Relaxed point defects in TiSi2 (Fddd)

Each is one defect in a periodic cell, named by the atoms that it adds and removes. Nearby atoms may have rearranged, and its site needn't be the most stable one. Unless it was free, the lattice is the bulk crystal's, which may come from another functional.

Rh in place of one Ti atom (RhSi32Ti15), relaxed in r2SCAN:
48
Lattice="-4.7774 8.2286 0 -4.7774 -8.2286 0 4.7774 0 8.5234" pbc="T T T"
Si -1.826 -0.361 1.038
Si -6.524 2.424 1.038
Rh -4.175 -7.196 1.068
Si -4.175 -4.346 1.067
Ti -6.564 -3.083 1.074
Ti -1.786 -3.082 1.06
Si -4.175 -1.749 1.067
Si -6.524 -0.361 1.096
Ti -4.175 1.031 1.067
Si -1.826 2.423 1.096
Si -4.175 3.812 1.067
Si -4.175 6.408 1.068
Si -2.986 -6.439 3.178
Si -2.981 -3.831 3.195
Si -5.367 -2.367 3.21
Si -0.592 -2.335 3.195
Ti -2.96 -1.011 3.184
Si -5.384 0.331 3.196
Si -0.586 0.273 3.178
Si -2.966 1.732 3.196
Ti -5.39 3.073 3.184
Ti -0.584 3.108 3.208
Si -2.983 4.429 3.21
Ti -2.989 7.183 3.208
Ti -1.786 -7.207 5.329
Si -1.786 -4.419 5.329
Ti -4.171 -3.083 5.329
Ti 0.598 -3.083 5.329
Si -1.786 -1.746 5.329
Si -4.168 -0.292 5.332
Si 0.595 -0.292 5.326
Ti -1.786 1.042 5.329
Si -4.182 2.354 5.332
Si 0.61 2.355 5.326
Si -1.786 3.795 5.329
Si -1.786 6.497 5.329
Si 1.795 -2.366 7.449
Ti -2.988 3.109 7.45
Si -0.59 4.43 7.448
Si -0.585 -6.44 7.48
Si -0.592 -3.831 7.463
Si -2.981 -2.335 7.463
Ti -0.613 -1.01 7.474
Si -2.988 0.275 7.48
Si 1.811 0.332 7.462
Si -0.607 1.732 7.462
Ti 1.818 3.073 7.473
Ti -0.584 7.184 7.45

Rh in place of one Si atom (RhSi31Ti16), relaxed in r2SCAN:
48
Lattice="-4.7774 8.2286 0 -4.7774 -8.2286 0 4.7774 0 8.5234" pbc="T T T"
Si -1.733 2.401 1.049
Ti -4.18 -7.203 1.065
Rh -4.18 -4.383 1.065
Ti -6.561 -3.097 1.063
Ti -1.8 -3.097 1.067
Si -4.18 -1.809 1.065
Si -6.558 -0.317 1.069
Si -1.803 -0.317 1.062
Ti -4.18 1.035 1.065
Si -6.627 2.401 1.082
Si -4.18 3.79 1.065
Si -4.18 6.499 1.065
Si -2.986 -6.486 3.204
Si -3.021 -3.809 3.217
Si -5.349 -2.387 3.204
Si -0.607 -2.376 3.19
Ti -2.987 -1.015 3.194
Si -5.371 0.318 3.196
Si -0.597 0.312 3.195
Si -2.979 1.745 3.18
Ti -5.378 3.083 3.191
Ti -0.602 3.075 3.246
Si -2.982 4.414 3.191
Ti -2.987 7.188 3.195
Ti -1.792 -7.202 5.327
Si -1.792 -4.412 5.327
Ti 0.598 -3.078 5.3
Si -1.792 -1.74 5.327
Si -4.188 -0.317 5.327
Si 0.605 -0.317 5.328
Ti -1.792 1.043 5.327
Si -4.192 2.371 5.303
Si -1.792 3.842 5.327
Si -1.792 6.493 5.327
Ti -4.181 -3.078 5.354
Si 0.608 2.371 5.351
Si -0.597 -6.486 7.45
Si -0.562 -3.809 7.438
Ti -2.981 3.075 7.408
Si -2.976 -2.376 7.464
Si 1.766 -2.387 7.45
Ti -0.596 -1.015 7.46
Si -2.986 0.312 7.46
Si 1.788 0.318 7.458
Si -0.604 1.745 7.475
Ti 1.795 3.083 7.463
Si -0.601 4.414 7.464
Ti -0.596 7.188 7.46
